Relaxed structures: F-43m InP(110) on F-43m LiZnN(110)

2 cells of InP(110) on 3 of LiZnN(110), with [001] along [1-1-2]; the film is strained by +1.1% and +1.1% in the plane and −0.7% along its normal. The learned potential PET-MAD placed the film on the substrate, for up to three pairs of terminations. DFT then relaxed up to 6 Å on each side of the interface, with the rest of the substrate held and the rest of the film rigid, and the same atoms of each slab alone.

The interface (22 In, 39 Li, 39 N, 22 P and 39 Zn atoms), relaxed in r2SCAN+rVV10:
161
Lattice="3.4364 4.8597 0 -6.8727 4.8597 0 0 0 57.6" pbc="T T F"
Li -0.003 0.002 6.873
Li -3.439 4.862 6.873
Li -0.003 4.862 6.873
N -1.715 3.62 7.231
N 1.721 3.62 7.231
N -1.715 8.48 7.231
Zn -3.436 2.649 7.389
Zn 0 2.649 7.389
Zn -3.436 7.509 7.389
Zn -5.156 4.84 8.829
Zn -1.72 4.84 8.829
Zn 1.717 4.84 8.829
N 0 1.207 8.854
N -3.436 6.067 8.854
N 0 6.067 8.854
Li -1.718 2.38 8.967
Li -5.154 7.239 8.967
Li -1.718 7.239 8.967
Li -0.001 0.005 10.587
Zn -3.436 2.446 10.626
Zn 0.001 2.446 10.626
N -5.154 3.646 10.616
N -1.717 3.645 10.616
N 1.719 3.645 10.616
Li -3.437 4.864 10.587
Li -0.001 4.864 10.587
Zn -3.436 7.306 10.626
N 0 1.215 12.313
Li -1.718 2.43 12.313
Li 1.718 2.43 12.313
Zn -5.154 4.86 12.313
Zn -1.718 4.86 12.313
Zn 1.718 4.86 12.313
N -3.436 6.075 12.313
N 0 6.075 12.313
Li -1.718 7.29 12.313
Li 0 0 14.031
Zn -3.436 2.43 14.031
Zn 0 2.43 14.031
N -5.154 3.645 14.031
N -1.718 3.645 14.031
N 1.718 3.645 14.031
Li -3.436 4.86 14.031
Li 0 4.86 14.031
Zn -3.436 7.29 14.031
N 0 1.215 15.749
Li -1.718 2.43 15.749
Li 1.718 2.43 15.749
Zn -5.154 4.86 15.749
Zn -1.718 4.86 15.749
Zn 1.718 4.86 15.749
N -3.436 6.075 15.749
N 0 6.075 15.749
Li -1.718 7.29 15.749
Li 0 0 17.467
Zn -3.436 2.43 17.467
Zn 0 2.43 17.467
N -5.154 3.645 17.467
N -1.718 3.645 17.467
N 1.718 3.645 17.467
Li -3.436 4.86 17.467
Li 0 4.86 17.467
Zn -3.436 7.29 17.467
N 0 1.215 19.186
Li -1.718 2.43 19.186
Li 1.718 2.43 19.186
Zn -5.154 4.86 19.186
Zn -1.718 4.86 19.186
Zn 1.718 4.86 19.186
N -3.436 6.075 19.186
N 0 6.075 19.186
Li -1.718 7.29 19.186
Li 0 0 20.904
Zn -3.436 2.43 20.904
Zn 0 2.43 20.904
N -5.155 3.645 20.904
N -1.718 3.645 20.904
N 1.718 3.645 20.904
Li -3.436 4.86 20.904
Li 0 4.86 20.904
Zn -3.436 7.29 20.904
N 0 1.215 22.622
Li -1.718 2.43 22.622
Li 1.718 2.43 22.622
Zn -5.154 4.86 22.622
Zn -1.718 4.86 22.622
Zn 1.718 4.86 22.622
N -3.436 6.075 22.622
N 0 6.075 22.622
Li -1.718 7.29 22.622
Li -0.005 0.008 24.331
Zn -3.437 2.432 24.314
Zn -0.03 2.459 24.322
N -5.151 3.647 24.31
N 1.731 3.645 24.333
Zn -3.399 7.308 24.318
N -1.738 3.667 24.381
Li -3.536 4.861 24.357
Li 0.099 4.859 24.367
Zn -1.729 5.066 25.874
Li -5.12 7.284 25.942
N -0.026 1.228 25.958
Li -1.608 7.393 26.04
N -3.437 6.091 26.077
N 0.008 6.059 26.084
Li -1.869 2.477 26.159
Zn -5.243 4.906 26.156
Zn 1.793 4.884 26.171
Zn 0.045 2.318 27.553
N -5.115 3.63 27.632
Zn -3.415 7.564 27.619
N 1.63 3.552 27.7
Li -0.034 4.782 27.824
Li -3.473 4.841 27.899
Zn -0.176 7.214 28.036
N -1.638 3.26 28.167
Li -5.684 4.546 29.17
P -1.141 3.561 29.815
In 1.506 3.438 29.935
P -4.032 6.122 29.985
In -1.386 6.115 30.031
P 2.697 4.801 31.82
In -1.729 2.285 31.968
In -4.966 4.879 32.025
P -0.803 7.293 32.178
P -0.754 3.585 33.981
In 1.821 3.66 33.985
In -1.685 5.97 34.118
P -4.233 6.095 34.106
In -1.646 2.387 36.115
In -5.082 4.817 36.115
P 2.66 4.831 36.115
P -0.777 7.261 36.115
P -0.777 3.616 38.182
In 1.79 3.602 38.182
P -4.213 6.046 38.182
In -1.646 6.032 38.182
In -1.646 2.387 40.249
In -5.082 4.817 40.249
P 2.66 4.831 40.249
P -0.777 7.261 40.249
P -0.777 3.616 42.316
In 1.79 3.602 42.316
P -4.213 6.046 42.316
In -1.646 6.032 42.316
In -1.646 2.387 44.383
In -5.082 4.817 44.383
P 2.66 4.831 44.383
P -0.777 7.261 44.383
In 1.78 3.585 46.415
In -1.656 6.015 46.415
P -0.793 3.59 46.472
P -4.229 6.02 46.472
P 2.661 4.825 48.499
P -0.776 7.255 48.499
In -1.651 2.371 48.588
In -5.088 4.801 48.588
In 1.552 3.261 50.131
In -1.884 5.69 50.131
P -0.872 3.476 50.779
P -4.308 5.906 50.779

The strained slab of F-43m InP(110) alone (22 In and 22 P atoms), relaxed in r2SCAN+rVV10:
44
Lattice="3.4364 4.8597 0 -6.8727 4.8597 0 0 0 34.56" pbc="T T F"
P -0.875 3.525 6.736
P -4.312 5.955 6.736
In 1.549 3.308 7.393
In -1.888 5.738 7.393
In -1.647 2.433 8.927
In -5.083 4.863 8.927
P 2.661 4.88 9.028
P -0.776 7.31 9.028
P -0.792 3.643 11.056
In 1.781 3.637 11.107
P -4.228 6.073 11.056
In -1.656 6.067 11.107
In -1.646 2.438 13.146
In -5.082 4.868 13.146
P 2.66 4.882 13.146
P -0.776 7.312 13.146
P -0.776 3.667 15.213
In 1.791 3.653 15.213
P -4.213 6.097 15.213
In -1.646 6.083 15.213
In -1.646 2.438 17.28
In -5.082 4.868 17.28
P 2.66 4.882 17.28
P -0.776 7.312 17.28
P -0.776 3.667 19.347
In 1.791 3.653 19.347
P -4.213 6.097 19.347
In -1.646 6.083 19.347
In -1.646 2.438 21.414
In -5.082 4.868 21.414
P 2.66 4.882 21.414
P -0.776 7.312 21.414
In 1.781 3.636 23.446
In -1.656 6.066 23.446
P -0.793 3.641 23.503
P -4.229 6.071 23.503
P 2.661 4.876 25.53
P -0.775 7.305 25.53
In -1.651 2.422 25.618
In -5.087 4.852 25.618
In 1.552 3.311 27.162
In -1.884 5.741 27.162
P -0.872 3.527 27.81
P -4.308 5.957 27.81
